Relaxed crystal structures

Fe2Cr3O12 (Pbcn), relaxed in r2SCAN+U:
{"group": "Pbcn", "cell": {"a": 12.292, "b": 8.982, "c": 9.024}, "sites": [["Fe", "8d", 0.3798, 0.249, 0.4601], ["Cr", "4c", 0, 0.4741, 0.25], ["Cr", "8d", 0.3531, 0.4039, 0.1207], ["O", "8d", 0.1456, 0.0855, 0.0996], ["O", "8d", 0.0529, 0.3702, 0.1198], ["O", "8d", 0.2655, 0.3302, 0.0051], ["O", "8d", 0.4049, 0.0809, 0.3198], ["O", "8d", 0.4736, 0.3357, 0.0873], ["O", "8d", 0.3185, 0.3665, 0.2921]]}

CrAs2O7 (P1), relaxed in r2SCAN:
{"group": "P1", "cell": {"a": 4.664, "b": 5.106, "c": 5.204, "alpha": 99.45, "beta": 98.29, "gamma": 99.16}, "sites": [["Cr", "1a", 0, 0, 0], ["As", "1a", 0.4025, 0.5693, 0.85], ["As", "1a", 0.5888, 0.1418, 0.4387], ["O", "1a", 0.1416, 0.7505, 0.7687], ["O", "1a", 0.2651, 0.3017, 0.9736], ["O", "1a", 0.2782, 0.9301, 0.2797], ["O", "1a", 0.4886, 0.454, 0.544], ["O", "1a", 0.7044, 0.0316, 0.7114], ["O", "1a", 0.7202, 0.7137, 0.0583], ["O", "1a", 0.8456, 0.227, 0.2584]]}

CrAs2O7 (P-1), relaxed in r2SCAN+U:
{"group": "P-1", "cell": {"a": 4.854, "b": 8.041, "c": 7.072, "alpha": 89.28, "beta": 104.25, "gamma": 86.99}, "sites": [["Cr", "1a", 0, 0, 0], ["Cr", "1h", 0.5, 0.5, 0.5], ["As", "2i", 0.5196, 0.2442, 0.1331], ["As", "2i", 0.1047, 0.3072, 0.7359], ["O", "2i", 0.2996, 0.3804, 0.9591], ["O", "2i", 0.2906, 0.3263, 0.5665], ["O", "2i", 0.8107, 0.4348, 0.7057], ["O", "2i", 0.0723, 0.1041, 0.7684], ["O", "2i", 0.3323, 0.0814, 0.1669], ["O", "2i", 0.794, 0.1945, 0.034], ["O", "2i", 0.6499, 0.3495, 0.3323]]}

CrAs2O7 (P-1), relaxed in r2SCAN:
{"group": "P-1", "cell": {"a": 4.853, "b": 8.036, "c": 7.07, "alpha": 89.28, "beta": 104.19, "gamma": 86.94}, "sites": [["Cr", "1a", 0, 0, 0], ["Cr", "1h", 0.5, 0.5, 0.5], ["As", "2i", 0.5188, 0.2443, 0.1332], ["As", "2i", 0.1048, 0.3073, 0.736], ["O", "2i", 0.2989, 0.3808, 0.9593], ["O", "2i", 0.291, 0.3264, 0.5666], ["O", "2i", 0.8102, 0.4348, 0.7053], ["O", "2i", 0.0731, 0.104, 0.7691], ["O", "2i", 0.3307, 0.0819, 0.1671], ["O", "2i", 0.7927, 0.194, 0.0336], ["O", "2i", 0.6494, 0.3496, 0.3323]]}

CrAs2O7 (P21/c), relaxed in r2SCAN+U:
{"group": "P2_1/c", "cell": {"a": 7.781, "b": 9.964, "c": 8.327, "beta": 107.64}, "sites": [["Cr", "4e", 0.2362, 0.6019, 0.7654], ["As", "4e", 0.4439, 0.6326, 0.1971], ["As", "4e", 0.128, 0.5902, 0.3309], ["O", "4e", 0.0951, 0.7463, 0.2512], ["O", "4e", 0.139, 0.5887, 0.5329], ["O", "4e", 0.9726, 0.4928, 0.2076], ["O", "4e", 0.3136, 0.6056, 0.9992], ["O", "4e", 0.4466, 0.794, 0.2534], ["O", "4e", 0.6505, 0.5695, 0.2394], ["O", "4e", 0.3403, 0.5392, 0.3212]]}

CrAs2O7 (C2/c), relaxed in r2SCAN+U:
{"group": "C2/c", "cell": {"a": 6.841, "b": 8.395, "c": 9.931, "beta": 116.36}, "sites": [["Cr", "4a", 0, 0, 0], ["As", "8f", 0.7626, 0.191, 0.1846], ["O", "4e", 0, 0.3083, 0.25], ["O", "8f", 0.5463, 0.3115, 0.1153], ["O", "8f", 0.7741, 0.062, 1.0604], ["O", "8f", 0.769, 1.0987, 0.3372]]}
